Relaxed point defects in Mg2HgZnS4 (I-42m)

Each is one defect in a periodic cell, named by the atoms that it adds and removes. Nearby atoms may have rearranged, and its site needn't be the most stable one. Unless it was free, the lattice is the bulk crystal's, which may come from another functional.

One interstitial Cu atom (CuHg8Mg16S32Zn8), relaxed in r2SCAN with the lattice free:
65
Lattice="-11.4127 0 -0.0358 0 -11.5433 0 -17.0838 17.3151 11.0768" pbc="T T T"
Zn -8.475 -8.725 -0.004
Zn -8.498 -2.772 -0.016
S -4.151 -7.285 1.358
S -7.234 -4.18 1.368
S -12.984 -3.993 1.438
S -9.87 -1.474 1.388
S -4.199 -1.484 1.415
S -7.163 1.517 1.409
S -12.947 1.579 1.359
S -9.676 -7.536 1.599
Mg -14.21 -5.755 2.691
Mg -14.267 0.04 2.746
Mg -8.532 -5.724 2.773
Mg -5.706 -2.857 2.768
Mg -11.382 -2.766 2.841
Mg -8.528 0.032 2.797
Mg -11.405 2.819 2.832
Mg -5.665 2.913 2.755
S -15.741 -4.395 4.055
S -10.071 -4.381 4.13
S -15.772 1.385 4.13
S -12.711 4.457 4.103
S -6.986 4.459 4.114
S -12.752 -1.257 4.168
S -7.01 -1.321 4.167
S -10.068 1.318 4.204
Zn -17.064 5.801 5.437
Hg -14.262 -2.86 5.509
Zn -17.099 0.033 5.52
Hg -14.23 2.912 5.526
Hg -8.525 2.93 5.494
Zn -11.394 5.804 5.514
Hg -19.967 8.702 5.541
Zn -11.428 0.029 5.598
S -18.425 7.089 6.831
S -18.422 1.39 6.905
S -21.482 4.451 6.868
S -15.741 4.515 6.866
S -12.721 7.157 6.904
S -21.507 10.231 6.92
S -15.782 10.229 6.932
S -12.751 1.376 6.979
Mg -17.11 3.005 8.194
Mg -19.965 5.804 8.238
Mg -17.088 8.591 8.203
Mg -22.787 2.915 8.266
Mg -14.226 5.811 8.289
Mg -22.827 8.684 8.279
Mg -19.961 11.591 8.262
Mg -14.282 11.56 8.343
S -18.817 9.779 9.436
S -24.293 4.288 9.62
S -18.622 4.298 9.647
S -21.33 7.288 9.625
S -15.508 13.322 9.597
S -15.546 7.35 9.676
S -24.341 10.03 9.676
S -21.258 13.135 9.666
Zn -20.018 8.59 11.039
Hg -17.082 5.817 11.074
Hg -17.082 10.724 11.074
Hg -22.788 11.575 11.056
Cu -17.082 13.234 11.074
Zn -19.995 14.543 11.05
Hg -22.788 17.305 11.056

One Zn vacancy (Hg8Mg16S32Zn7), relaxed in r2SCAN:
63
Lattice="-11.3826 0 0 0 -11.3826 0 17.0739 17.0739 11.155" pbc="T T T"
Zn -8.554 -8.554 0.029
Zn -2.828 -2.829 0.029
Hg 0 -5.692 0.118
Hg -5.691 0 0.118
S 1.567 -1.567 1.207
S -1.567 1.567 1.207
S -4.193 -7.19 1.39
S -7.189 -4.193 1.39
S 1.503 -7.278 1.487
S -1.503 -4.106 1.487
S -4.105 -1.503 1.487
S -7.277 1.502 1.487
Mg 0.116 -2.74 2.745
Mg 2.74 -0.117 2.745
Mg -2.74 0.116 2.745
Mg -0.116 2.74 2.745
Mg -2.825 -5.713 2.786
Mg 2.825 -5.67 2.786
Mg -5.713 -2.825 2.786
Mg -5.669 2.825 2.786
S -0.75 -0.75 3.97
S 0.75 0.75 3.97
S -4.365 -4.365 4.158
S 1.359 -4.301 4.163
S 4.301 -1.359 4.163
S -4.301 1.359 4.163
S -1.359 4.301 4.163
S 4.365 4.365 4.158
Zn 5.691 0 5.412
Zn 0 5.691 5.412
Zn 5.691 5.691 5.567
Hg 8.625 2.758 5.818
Hg 2.758 8.624 5.818
Hg 3.108 3.108 5.976
Hg 8.274 8.274 5.976
S 4.412 1.274 6.963
S 10.132 1.25 7.006
S 1.274 4.412 6.963
S 7.004 4.378 6.994
S 4.379 7.004 6.994
S 10.108 6.97 6.963
S 1.25 10.132 7.006
S 6.971 10.108 6.963
Mg 11.364 2.788 8.343
Mg 11.401 8.594 8.343
Mg 2.789 11.364 8.343
Mg 8.594 11.401 8.343
Mg 5.732 2.816 8.396
Mg 8.566 5.65 8.396
Mg 2.817 5.732 8.396
Mg 5.65 8.566 8.396
S 4.148 4.148 9.703
S 7.235 7.234 9.703
S 9.937 4.179 9.758
S 12.828 7.204 9.758
S 9.829 9.828 9.766
S 4.179 9.937 9.758
S 7.204 12.828 9.758
S 12.937 12.936 9.766
Hg 5.691 5.691 11.094
Zn 14.157 8.608 11.059
Hg 11.383 11.382 11.071
Zn 8.608 14.157 11.059
